Relaxed structures from a DFT study of an interstitial O2 molecule in amorphous InGaZnO4 of low density (4.75 g/cm³)

They can include metastable forms and reference structures, such as a clean host or a free molecule. Learned potentials proposed many of the starting structures, and made any amorphous part.

A periodic cell (Ga24In24O98Zn24, net moment 2 μB), relaxed in r2SCAN:
170
Lattice="13.7357 0 0 0 13.7357 0 0 0 13.7357" pbc="T T T"
O 12.236 10.054 0.012
Ga 9.726 1.855 0.091
O 13.081 3.215 0.067
O 4.655 4.953 0.056
O 7.91 1.243 0.247
Ga 9.312 5.048 0.2
O 9.195 9.595 0.191
Ga 13.113 11.662 0.192
O 6.601 7.448 0.314
O 9.129 12.462 0.324
Ga 6.27 5.666 0.525
Zn 2.702 9.37 0.477
O 10.192 3.514 0.819
O 6.409 11.889 0.806
Zn 5.163 8.45 0.859
O 11.967 12.89 0.909
In 1.371 3.327 1.002
Zn 8.302 8.074 1.02
O 1.023 11.542 0.976
In 4.245 1.873 1.114
O 1.894 5.444 1.119
O 9.136 6.38 1.446
O 0.992 8.83 1.362
Ga 12.012 3.83 1.487
Zn 2.035 13.221 1.486
O 4.009 13.505 1.457
O 0.627 0.919 1.555
In 8.325 10.979 1.558
O 11.744 5.646 1.73
In 0.123 6.343 1.683
O 4.13 9.577 1.92
O 9.894 1.039 1.994
Zn 7.877 0.863 2.209
Ga 10.742 13.199 2.283
O 2.783 2.729 2.39
O 0.075 4.158 2.431
O 6.357 5.394 2.363
O 7.725 9.265 2.538
Zn 5.474 12.332 2.566
Ga 10.325 6.085 2.831
In 0.909 10.447 2.846
O 5.331 2.64 2.88
O 8.138 2.717 2.861
O 9.778 11.76 2.917
O 11.68 2.805 3.02
Ga 6.743 3.785 3.146
Zn 0.088 0.148 3.344
Zn 3.725 3.98 3.324
O 6.664 13.666 3.256
Ga 9.88 2.718 3.426
O 1.497 12.529 3.433
O 13.666 7.04 3.549
O 12.707 10.15 3.518
Ga 4.047 9.623 3.744
O 11.993 13.162 3.694
O 10.488 7.603 3.827
O 9.751 4.681 3.943
Zn 12.307 8.343 3.885
Zn 8.701 8.65 4.032
O 4.615 11.384 4.006
In 5.903 6.582 4.052
Zn 5.536 1.082 4.231
In 13.346 3.267 4.194
O 4.176 5.392 4.346
O 2.262 9.909 4.368
In 11.131 11.15 4.384
O 7.823 6.987 4.641
O 4.626 8.117 4.618
O 3.774 0.539 4.946
O 10.013 1.633 4.928
O 6.825 4.511 4.909
In 2.982 12.338 4.921
O 13.604 1.363 4.979
Zn 11.636 0.582 5.186
Ga 8.571 5.334 5.247
Ga 0.03 6.532 5.32
O 9.779 9.703 5.364
Zn 3.408 6.696 5.505
O 13.559 4.702 5.598
O 1.619 7.266 5.846
O 12.506 7.769 5.869
O 5.691 1.923 6.04
O 8.1 12.529 6.133
In 10.518 7.863 6.216
Zn 1.838 9.641 6.286
O 11.232 11.892 6.271
Ga 3.829 1.498 6.504
Ga 6.622 3.427 6.454
O 9.499 6.146 6.63
O 8.472 3.683 6.684
O 2.502 11.463 6.714
Zn 0.376 0.901 6.837
O 7.954 13.555 6.751
In 9.761 2.081 6.91
O 11.474 0.794 7.155
Zn 10.044 10.639 7.201
O 2.373 0.582 7.392
Zn 13.185 4.085 7.419
O 3.637 6.274 7.438
O 3.438 2.933 7.534
O 11.229 3.57 7.633
O 13.621 12.919 7.673
Ga 11.801 12.799 7.82
O 6.119 4.199 8.011
In 1.749 6.971 7.954
O 10.088 8.908 8.02
O 1.388 9.023 7.995
O 0.056 2.358 8.203
O 0.001 5.765 8.163
In 9.756 4.934 8.26
In 1.782 12.442 8.411
In 4.117 4.656 8.568
O 10.4 11.86 8.713
O 9.57 1.655 8.977
In 2.084 2.153 9.01
In 11.775 1.981 9.088
O 10.946 6.21 9.454
O 2.283 4.225 9.594
Ga 6.78 3.835 9.722
Ga 12.793 6.199 9.655
O 8.499 4.465 9.831
In 10.841 8.321 9.771
O 12.894 8.057 9.921
O 11.841 13.687 9.895
O 1.594 0.271 10.037
O 1.59 11.144 10.024
O 1.917 7.174 10.058
In 0.991 9.105 10.059
O 6.824 2.026 10.293
Ga 10.319 12.61 10.357
Ga 8.61 1.51 10.514
O 5.224 4.488 10.462
O 11.595 3.277 10.639
Zn 13.548 0.003 10.741
Ga 1.613 5.512 10.741
O 3.565 1.93 10.787
O 13.539 5.284 11.096
O 8.848 13.488 11.118
Zn 5.315 1.135 11.231
Zn 9.947 4.112 11.171
Zn 13.052 3.502 11.823
O 10.714 8.39 11.795
O 10.718 11.452 11.762
Ga 2.212 1.166 11.889
O 0.358 1.688 11.859
O 8.972 2.571 12.031
In 4.082 3.702 12.048
O 5.776 13.172 11.977
O 0.864 9.594 12.147
In 1.764 11.56 12.054
O 2.56 5.119 12.212
O 10.265 5.489 12.461
O 13.595 12.694 12.451
Zn 11.565 6.786 12.634
O 2.686 13.342 12.728
Ga 10.574 9.902 12.807
O 11.12 1.032 12.953
O 5.367 2.24 13.034
Zn 7.192 2.808 12.985
O 3.426 10.696 12.999
Zn 10.679 12.907 13.046
In 7.556 13.13 12.968
O 2.679 2.412 13.347
In 4.532 12.33 13.442
O 7.57 4.599 13.535
Ga 13.691 8.859 13.541
In 13.092 0.967 13.639
O 13.142 7.14 13.557
O 3.609 7.768 13.612
Ga 3.141 6.067 13.686

A periodic cell (Ga24In24O98Zn24, net moment 2 μB), relaxed in HSE06:
170
Lattice="13.7357 0 0 0 13.7357 0 0 0 13.7357" pbc="T T T"
Ga 9.743 1.855 0.093
O 13.098 3.218 0.072
O 4.654 4.981 0.05
O 7.931 1.238 0.235
Ga 9.315 5.051 0.199
O 9.218 9.604 0.157
Ga 13.151 11.676 0.184
O 6.608 7.447 0.301
O 9.134 12.456 0.284
Ga 6.273 5.672 0.526
Zn 2.706 9.392 0.481
O 10.208 3.522 0.795
Zn 5.152 8.455 0.794
O 6.423 11.897 0.781
O 11.989 12.893 0.889
In 1.384 3.347 0.995
O 1.85 5.462 1.045
Zn 8.311 8.086 0.992
O 1.028 11.561 1.021
In 4.249 1.886 1.099
O 9.155 6.391 1.434
O 0.989 8.871 1.352
O 4.013 13.525 1.42
Ga 12.017 3.829 1.482
In 8.357 10.981 1.522
Zn 2.047 13.224 1.535
O 0.631 0.915 1.56
O 11.751 5.638 1.741
In 0.103 6.345 1.666
O 4.139 9.552 1.915
O 9.913 1.034 1.981
Zn 7.907 0.874 2.209
Ga 10.769 13.203 2.263
O 2.809 2.761 2.359
O 0.088 4.149 2.429
O 6.356 5.402 2.367
O 7.767 9.286 2.513
Zn 5.502 12.339 2.546
O 8.161 2.738 2.847
Ga 10.329 6.098 2.827
O 5.354 2.644 2.875
In 0.909 10.457 2.865
O 9.809 11.757 2.878
O 11.667 2.837 3.026
Ga 6.761 3.794 3.143
O 6.68 13.674 3.242
Zn 3.771 3.973 3.329
Zn 0.098 0.153 3.363
Ga 9.881 2.757 3.455
O 13.668 7.044 3.527
O 1.517 12.54 3.467
O 12.724 10.164 3.566
Ga 4.054 9.622 3.732
O 11.998 13.17 3.682
O 10.489 7.614 3.817
Zn 12.313 8.346 3.886
O 9.747 4.709 3.952
Zn 8.702 8.658 4.027
O 4.621 11.385 3.983
In 5.908 6.582 4.056
Zn 5.578 1.084 4.247
In 13.34 3.272 4.184
O 4.204 5.39 4.358
O 2.274 9.915 4.368
In 11.128 11.166 4.372
O 4.642 8.12 4.606
O 7.812 6.999 4.651
O 10.007 1.667 4.949
O 6.848 4.507 4.906
In 3.022 12.353 4.919
O 3.814 0.541 4.964
O 13.592 1.383 4.97
Zn 11.605 0.57 5.182
Ga 8.575 5.36 5.261
Ga 0.033 6.523 5.295
O 9.799 9.714 5.354
Zn 3.431 6.696 5.514
O 13.53 4.701 5.58
O 1.624 7.206 5.838
O 12.504 7.749 5.853
O 5.731 1.921 6.06
In 10.531 7.891 6.215
O 11.142 11.989 6.226
Zn 1.876 9.704 6.301
Ga 3.861 1.501 6.515
Ga 6.646 3.437 6.455
O 9.505 6.186 6.636
O 8.491 3.717 6.686
O 2.544 11.513 6.719
Zn 0.363 0.925 6.836
In 9.797 2.139 6.921
O 7.244 11.273 7.127
O 11.5 0.837 7.159
Zn 10.005 10.685 7.183
O 6.722 12.338 7.238
O 2.376 0.613 7.38
Zn 13.193 4.11 7.416
O 3.479 2.934 7.541
O 3.659 6.292 7.455
O 13.619 12.908 7.627
O 11.23 3.609 7.661
Ga 11.8 12.826 7.788
In 1.764 6.981 7.934
O 6.135 4.215 8.004
O 10.123 8.948 8.004
O 1.418 9.025 7.977
O 0.062 2.38 8.203
O 0.024 5.782 8.165
In 9.774 4.988 8.266
In 1.779 12.483 8.398
In 4.138 4.667 8.56
O 10.437 11.88 8.702
O 9.578 1.659 8.959
In 2.095 2.175 8.989
In 11.784 2.002 9.093
O 10.978 6.252 9.441
O 2.301 4.237 9.558
Ga 6.8 3.856 9.709
Ga 12.825 6.233 9.652
In 10.875 8.353 9.741
O 8.519 4.483 9.815
O 12.918 8.092 9.902
O 11.859 13.72 9.892
O 1.589 0.305 9.999
O 1.918 7.188 10.034
In 1.02 9.12 10.039
O 1.619 11.157 9.992
O 6.839 2.046 10.274
Ga 10.341 12.638 10.338
Ga 8.617 1.518 10.496
O 5.242 4.495 10.451
O 11.606 3.281 10.646
Ga 1.637 5.519 10.707
Zn 13.562 0.019 10.754
O 3.571 1.956 10.781
O 13.57 5.293 11.074
O 8.862 13.499 11.092
Zn 5.324 1.15 11.207
Zn 9.955 4.117 11.178
O 10.742 11.484 11.739
Zn 13.065 3.517 11.823
O 10.719 8.435 11.752
Ga 2.229 1.188 11.881
O 0.377 1.69 11.873
O 8.979 2.568 12.017
In 4.107 3.716 12.04
In 1.803 11.567 12.014
O 5.802 13.191 11.965
O 0.883 9.61 12.129
O 2.604 5.135 12.164
O 13.651 12.695 12.45
O 10.255 5.508 12.461
Zn 11.523 6.841 12.634
O 2.74 13.345 12.638
Ga 10.592 9.936 12.777
In 7.572 13.139 12.95
O 11.148 1.045 12.966
O 5.373 2.259 13.032
Zn 7.21 2.807 12.989
O 3.438 10.725 13.003
Zn 10.698 12.922 13.041
O 2.686 2.427 13.342
In 4.548 12.356 13.414
Ga 13.704 8.88 13.525
In 13.116 0.979 13.644
O 7.572 4.597 13.554
O 13.104 7.18 13.572
O 3.587 7.782 13.581
Ga 3.135 6.08 13.652
O 12.257 10.084 13.713

A periodic cell (Ga24In24O98Zn24, charge -1, net moment 1 μB), relaxed in r2SCAN:
170
Lattice="13.7357 0 0 0 13.7357 0 0 0 13.7357" pbc="T T T"
O 4.648 4.989 0.042
O 12.225 10.058 0.014
Ga 9.734 1.878 0.097
O 13.084 3.23 0.058
Ga 9.324 5.058 0.129
O 7.915 1.263 0.241
O 9.186 9.626 0.153
Ga 13.097 11.671 0.202
O 6.58 7.455 0.31
O 9.116 12.503 0.361
Ga 6.273 5.671 0.524
Zn 2.676 9.391 0.483
O 10.199 3.545 0.809
Zn 5.145 8.467 0.841
O 6.393 11.898 0.796
In 1.375 3.382 0.978
Zn 8.295 8.104 0.967
O 1.007 11.535 0.997
O 11.971 12.898 0.951
In 4.238 1.887 1.122
O 1.903 5.493 1.128
O 9.146 6.411 1.356
O 0.971 8.822 1.364
Ga 12.016 3.852 1.479
Zn 2.02 13.218 1.513
O 3.991 13.52 1.465
O 0.62 0.919 1.58
In 8.341 11 1.557
O 11.764 5.676 1.685
In 0.128 6.399 1.686
O 4.107 9.577 1.914
O 9.909 1.056 1.999
Zn 7.9 0.869 2.205
Ga 10.749 13.214 2.334
O 2.772 2.764 2.379
O 0.075 4.191 2.414
O 6.351 5.392 2.369
O 7.692 9.286 2.485
Zn 5.466 12.341 2.558
Ga 10.331 6.128 2.745
O 8.136 2.729 2.845
O 5.319 2.663 2.908
In 0.851 10.449 2.863
O 9.796 11.756 2.938
O 11.674 2.857 3.038
Ga 6.748 3.788 3.173
O 6.648 13.688 3.222
Zn 3.726 3.982 3.344
Zn 0.064 0.151 3.359
Ga 9.869 2.748 3.452
O 12.649 10.162 3.507
O 1.474 12.538 3.452
O 13.625 7.078 3.559
Ga 4.003 9.644 3.735
O 10.436 7.613 3.779
O 11.971 13.193 3.774
O 9.721 4.733 3.854
Zn 12.237 8.365 3.92
In 5.848 6.621 4.011
Zn 8.691 8.725 3.984
O 4.584 11.398 3.989
Zn 5.544 1.08 4.242
In 13.361 3.315 4.187
O 4.179 5.39 4.379
O 2.225 9.918 4.362
In 11.104 11.178 4.471
O 7.755 7.077 4.572
O 4.57 8.131 4.605
O 3.768 0.554 4.944
O 9.989 1.647 4.92
O 6.906 4.512 4.943
In 2.968 12.356 4.933
O 13.625 1.407 4.983
Ga 8.556 5.476 5.097
Zn 11.669 0.759 5.186
Ga 0.006 6.562 5.328
O 9.722 9.679 5.343
Zn 3.373 6.705 5.512
O 13.651 4.725 5.591
O 1.593 7.321 5.851
O 12.415 7.72 5.879
O 5.688 1.941 6.035
In 10.428 7.876 6.266
Zn 1.797 9.643 6.285
O 11.543 11.433 6.42
O 8.861 12.368 6.386
Ga 3.852 1.507 6.512
Ga 6.671 3.41 6.486
O 9.437 6.076 6.578
O 2.497 11.454 6.713
Zn 0.435 0.905 6.827
O 8.473 3.367 6.835
In 9.389 1.511 6.915
O 11.365 0.616 7.126
Zn 9.84 10.705 7.23
O 8.372 13.312 7.178
O 2.428 0.566 7.41
Zn 13.201 4.079 7.401
O 3.615 6.288 7.44
O 3.433 2.945 7.535
O 11.332 3.504 7.55
O 13.665 12.975 7.713
Ga 11.865 12.648 7.768
O 6.112 4.229 8.006
In 1.736 6.993 7.967
O 9.92 8.913 8.03
O 1.352 9.039 8.007
In 9.757 4.705 8.115
O 0.096 2.337 8.174
O 0.035 5.752 8.162
In 1.807 12.44 8.426
In 4.114 4.667 8.567
O 10.527 11.778 8.794
O 9.572 1.643 9.028
In 11.735 1.95 8.967
In 2.089 2.159 9.015
O 10.908 6.155 9.312
O 2.29 4.232 9.614
Ga 12.738 6.157 9.602
Ga 6.797 3.85 9.711
In 10.774 8.262 9.717
O 8.514 4.469 9.784
O 11.849 0.013 9.95
O 12.839 8.023 9.891
O 1.589 11.137 10.025
O 1.617 0.277 10.062
O 1.898 7.191 10.075
In 0.926 9.104 10.061
O 6.84 2.05 10.334
Ga 10.366 12.641 10.367
O 5.232 4.497 10.459
Ga 8.629 1.51 10.559
O 11.607 3.247 10.566
Zn 13.55 0.05 10.743
Ga 1.575 5.521 10.738
O 3.576 1.947 10.793
Zn 9.979 4.121 11.083
O 13.498 5.287 11.076
Zn 5.323 1.157 11.242
O 8.868 13.488 11.16
Zn 13.017 3.478 11.792
O 10.704 8.39 11.758
O 10.735 11.487 11.799
Ga 2.22 1.177 11.89
O 0.374 1.702 11.876
O 8.998 2.605 12.046
In 4.076 3.725 12.042
In 1.751 11.579 12.047
O 5.77 13.19 11.983
O 0.836 9.615 12.14
O 2.531 5.129 12.215
O 10.297 5.484 12.4
O 13.6 12.712 12.473
Zn 11.598 6.788 12.573
O 2.688 13.354 12.732
Ga 10.578 9.906 12.772
O 11.133 1.047 12.98
O 5.365 2.267 13.049
Zn 7.198 2.82 12.966
O 3.407 10.714 13.004
In 7.555 13.143 12.97
Zn 10.671 12.928 13.083
O 2.683 2.432 13.35
In 4.522 12.347 13.444
O 7.567 4.62 13.509
O 13.159 7.146 13.526
Ga 13.677 8.872 13.536
O 3.592 7.802 13.582
In 13.104 0.976 13.653
Ga 3.131 6.1 13.665

A periodic cell (Ga24In24O98Zn24, charge -1, net moment 1 μB), relaxed in HSE06:
170
Lattice="13.7357 0 0 0 13.7357 0 0 0 13.7357" pbc="T T T"
O 4.638 5.005 0.042
Ga 9.741 1.867 0.11
O 13.095 3.222 0.072
Ga 9.313 5.043 0.135
O 9.198 9.626 0.13
O 7.925 1.246 0.243
Ga 13.123 11.671 0.207
O 6.579 7.443 0.305
O 9.111 12.487 0.339
Ga 6.266 5.666 0.534
Zn 2.669 9.395 0.491
O 10.206 3.54 0.801
Zn 5.125 8.463 0.777
O 6.394 11.895 0.783
Zn 8.294 8.105 0.947
O 11.976 12.881 0.946
In 1.382 3.406 0.967
O 1.003 11.528 1.046
In 4.223 1.887 1.112
O 1.856 5.511 1.065
O 9.155 6.411 1.345
O 0.956 8.832 1.357
O 3.982 13.528 1.437
Ga 12.017 3.845 1.481
In 8.364 10.99 1.534
O 0.61 0.886 1.595
Zn 2.021 13.199 1.569
O 11.765 5.661 1.701
In 0.106 6.404 1.677
O 4.099 9.525 1.92
O 9.916 1.039 1.999
Zn 7.914 0.871 2.218
Ga 10.761 13.205 2.328
O 2.784 2.79 2.351
O 0.083 4.177 2.414
O 6.336 5.39 2.383
O 7.721 9.296 2.467
Zn 5.483 12.338 2.55
Ga 10.325 6.128 2.74
O 8.147 2.74 2.841
O 5.327 2.66 2.909
In 0.844 10.433 2.885
O 9.81 11.743 2.921
O 11.659 2.878 3.05
Ga 6.753 3.787 3.179
O 6.65 13.688 3.224
Zn 0.062 0.133 3.385
Zn 3.758 3.969 3.352
Ga 9.863 2.776 3.483
O 13.621 7.069 3.549
O 12.653 10.149 3.534
O 1.481 12.527 3.494
Ga 3.996 9.629 3.731
O 10.422 7.611 3.769
O 11.961 13.187 3.778
O 9.706 4.751 3.86
Zn 12.226 8.346 3.923
In 5.836 6.616 4.019
Zn 8.678 8.723 3.989
O 4.573 11.386 3.969
In 13.357 3.311 4.178
Zn 5.557 1.075 4.258
O 4.192 5.381 4.396
O 2.223 9.904 4.369
In 11.098 11.165 4.459
O 7.728 7.081 4.583
O 4.574 8.126 4.608
O 9.979 1.673 4.942
In 2.994 12.354 4.94
O 3.784 0.542 4.966
O 13.611 1.417 4.981
O 6.926 4.494 4.951
Ga 8.547 5.497 5.101
Zn 11.652 0.765 5.179
Ga 13.734 6.545 5.317
O 9.724 9.668 5.346
Zn 3.384 6.694 5.534
O 13.612 4.713 5.579
O 1.587 7.263 5.855
O 12.395 7.688 5.869
O 5.695 1.938 6.051
In 10.426 7.881 6.276
Zn 1.817 9.683 6.307
O 11.505 11.459 6.398
O 8.787 12.393 6.406
Ga 3.864 1.501 6.527
Ga 6.679 3.405 6.499
O 9.43 6.085 6.582
O 2.522 11.483 6.726
Zn 0.421 0.915 6.835
In 9.392 1.513 6.936
O 8.469 3.351 6.874
O 11.364 0.626 7.126
Zn 9.829 10.711 7.232
O 8.329 13.338 7.176
O 2.427 0.579 7.412
Zn 13.191 4.087 7.403
O 3.447 2.94 7.542
O 3.621 6.292 7.467
O 11.322 3.517 7.587
Ga 11.861 12.655 7.747
O 13.663 12.961 7.689
O 6.111 4.229 8.01
In 1.737 6.989 7.96
O 9.93 8.913 8.033
O 1.362 9.027 8.001
In 9.755 4.722 8.119
O 0.091 2.343 8.178
O 0.042 5.754 8.167
In 1.8 12.464 8.426
In 4.122 4.664 8.568
O 10.532 11.8 8.783
O 9.578 1.623 9.038
In 11.728 1.959 8.982
In 2.086 2.169 9.003
O 10.924 6.166 9.309
O 2.297 4.231 9.59
Ga 12.753 6.17 9.606
Ga 6.803 3.855 9.708
In 10.784 8.257 9.706
O 8.521 4.471 9.78
O 12.844 8.037 9.883
O 11.856 0.028 9.956
O 1.605 0.301 10.038
O 1.603 11.137 10.006
O 1.887 7.192 10.062
In 0.935 9.104 10.05
O 6.845 2.057 10.332
Ga 10.372 12.658 10.355
O 5.238 4.494 10.458
Ga 8.626 1.506 10.561
O 11.605 3.235 10.586
Ga 1.588 5.515 10.714
Zn 13.552 0.051 10.766
O 3.574 1.959 10.795
Zn 9.977 4.115 11.096
O 13.519 5.276 11.059
Zn 5.321 1.156 11.227
O 8.871 13.487 11.156
O 10.691 8.415 11.732
Zn 13.023 3.477 11.797
O 10.744 11.505 11.784
Ga 2.226 1.182 11.883
O 0.38 1.689 11.9
In 4.09 3.724 12.041
In 1.778 11.571 12.02
O 5.787 13.195 11.983
O 8.995 2.592 12.051
O 0.847 9.615 12.128
O 2.56 5.129 12.179
O 10.272 5.489 12.409
O 13.644 12.699 12.485
Zn 11.539 6.826 12.595
Ga 10.583 9.927 12.75
O 2.732 13.343 12.652
O 11.152 1.045 13.009
Zn 7.201 2.804 12.985
O 3.408 10.73 13.021
In 7.561 13.14 12.965
O 5.357 2.273 13.059
Zn 10.679 12.928 13.088
O 2.676 2.434 13.349
In 4.528 12.36 13.426
O 7.557 4.603 13.54
O 13.11 7.17 13.544
O 3.566 7.808 13.543
Ga 13.677 8.878 13.523
Ga 3.122 6.105 13.634
In 13.119 0.974 13.669
O 12.235 10.073 13.719

A periodic cell (Ga24In24O98Zn24, charge -2), relaxed in r2SCAN:
170
Lattice="13.7357 0 0 0 13.7357 0 0 0 13.7357" pbc="T T T"
O 4.68 4.981 0.008
Ga 9.727 1.844 0.1
O 13.097 3.249 0.072
O 12.225 10.049 0.075
Ga 13.073 11.649 0.149
O 7.907 1.237 0.243
Ga 9.357 5.06 0.202
O 9.295 9.517 0.244
O 6.611 7.453 0.337
O 9.191 12.471 0.282
Ga 6.299 5.666 0.503
Zn 2.678 9.367 0.462
O 10.197 3.505 0.83
O 6.433 11.873 0.797
O 11.985 12.943 0.85
Zn 5.161 8.453 0.853
O 1.001 11.604 0.95
In 1.376 3.257 1.046
Zn 8.33 8.056 1.038
In 4.281 1.873 1.109
O 2.014 5.373 1.247
O 0.992 8.895 1.362
Zn 2.029 13.253 1.447
O 4.02 13.509 1.45
O 0.638 0.977 1.54
Ga 12.015 3.83 1.495
O 9.127 6.343 1.485
In 8.41 10.948 1.502
O 11.771 5.645 1.748
In 0.206 6.287 1.737
O 4.133 9.59 1.909
O 9.891 1.035 1.993
Zn 7.879 0.867 2.201
Ga 10.749 13.18 2.209
O 6.352 5.391 2.346
O 2.819 2.693 2.414
O 0.088 4.131 2.462
O 7.755 9.277 2.548
Zn 5.511 12.325 2.55
Ga 10.349 6.079 2.848
In 0.903 10.49 2.816
O 5.355 2.66 2.874
O 8.15 2.721 2.873
O 9.803 11.756 2.895
O 11.678 2.804 3.021
Ga 6.765 3.801 3.154
O 6.653 13.69 3.247
Zn 0.081 0.175 3.344
Zn 3.727 4.013 3.289
Ga 9.89 2.683 3.442
O 1.508 12.564 3.408
O 13.711 7.058 3.561
O 12.749 10.171 3.606
O 11.998 13.171 3.636
Ga 4.047 9.644 3.732
O 10.521 7.605 3.827
Zn 12.334 8.352 3.896
O 9.774 4.676 3.969
In 5.925 6.608 4.024
Zn 8.764 8.669 4.029
O 4.623 11.404 3.992
Zn 5.543 1.11 4.234
In 13.324 3.233 4.224
O 4.195 5.415 4.327
O 2.27 9.944 4.36
In 11.145 11.185 4.402
O 7.842 7.004 4.619
O 4.638 8.136 4.607
O 9.998 1.601 4.946
O 6.838 4.536 4.91
In 2.989 12.38 4.894
O 3.786 0.577 4.953
O 13.636 1.347 4.967
Zn 11.513 0.351 5.265
Ga 8.597 5.363 5.257
Ga 0.06 6.527 5.325
O 9.841 9.738 5.354
Zn 3.443 6.697 5.519
O 13.561 4.703 5.592
O 1.652 7.236 5.859
O 12.544 7.762 5.866
O 5.704 1.95 6.049
O 11.143 12.143 6.236
In 10.574 7.917 6.282
Zn 1.889 9.708 6.281
Ga 3.83 1.528 6.517
Ga 6.644 3.451 6.458
O 9.506 6.202 6.637
O 8.493 3.734 6.681
O 2.548 11.526 6.706
Zn 0.304 0.92 6.841
In 9.84 2.17 6.908
O 11.545 0.906 7.16
Zn 10.113 10.734 7.216
O 2.379 0.626 7.399
Zn 13.21 4.129 7.428
O 3.453 2.975 7.547
O 3.673 6.301 7.465
O 13.613 12.883 7.582
O 11.25 3.665 7.662
O 6.133 4.205 8.024
In 1.782 7.021 7.97
O 10.225 9.004 8
O 1.518 9.079 7.992
Ga 11.796 12.954 8.022
O 0.099 2.418 8.185
O 0.041 5.795 8.176
In 9.752 5.007 8.29
In 1.76 12.486 8.394
In 4.129 4.68 8.601
O 10.351 11.96 8.717
O 9.573 1.759 8.971
In 2.086 2.189 9.01
In 11.807 2.057 9.126
O 10.916 6.302 9.452
O 2.281 4.271 9.644
Ga 12.762 6.347 9.583
O 12.856 8.199 9.644
Ga 6.801 3.824 9.732
O 12.001 0.085 9.757
O 8.489 4.527 9.857
In 10.734 8.413 9.897
O 1.645 0.309 10.042
In 0.923 9.168 10.035
O 1.548 11.198 10.025
O 1.878 7.227 10.077
O 6.852 2.014 10.28
Ga 9.668 11.912 10.406
Ga 8.647 1.442 10.497
O 5.238 4.487 10.473
O 8.422 10.551 10.537
Zn 13.578 0.019 10.723
O 11.614 3.37 10.651
O 3.585 1.963 10.793
Ga 1.561 5.572 10.768
O 9.232 9.425 11.033
O 13.453 5.434 11.106
O 8.779 13.432 11.14
Zn 5.337 1.165 11.244
Zn 9.925 4.111 11.185
Zn 13.052 3.554 11.843
O 10.854 11.427 11.769
Ga 2.227 1.173 11.878
O 0.386 1.739 11.86
O 11.313 8.27 11.936
O 8.976 2.539 12.008
In 4.054 3.727 12.047
O 5.754 13.204 12.006
O 0.838 9.594 12.15
In 1.739 11.56 12.074
O 2.493 5.131 12.25
O 13.612 12.732 12.441
O 10.357 5.449 12.488
Zn 11.87 6.544 12.588
Ga 10.512 9.765 12.65
O 2.683 13.35 12.735
O 11.128 1.082 12.93
Zn 10.702 12.954 12.867
O 5.384 2.283 13.031
Zn 7.218 2.811 12.964
O 3.419 10.694 12.992
In 7.559 13.096 12.966
O 2.704 2.415 13.358
In 4.53 12.323 13.442
O 7.609 4.612 13.509
Ga 13.624 8.842 13.542
In 13.098 0.966 13.611
O 13.39 7.038 13.602
O 3.598 7.758 13.633
Ga 3.133 6.055 13.722
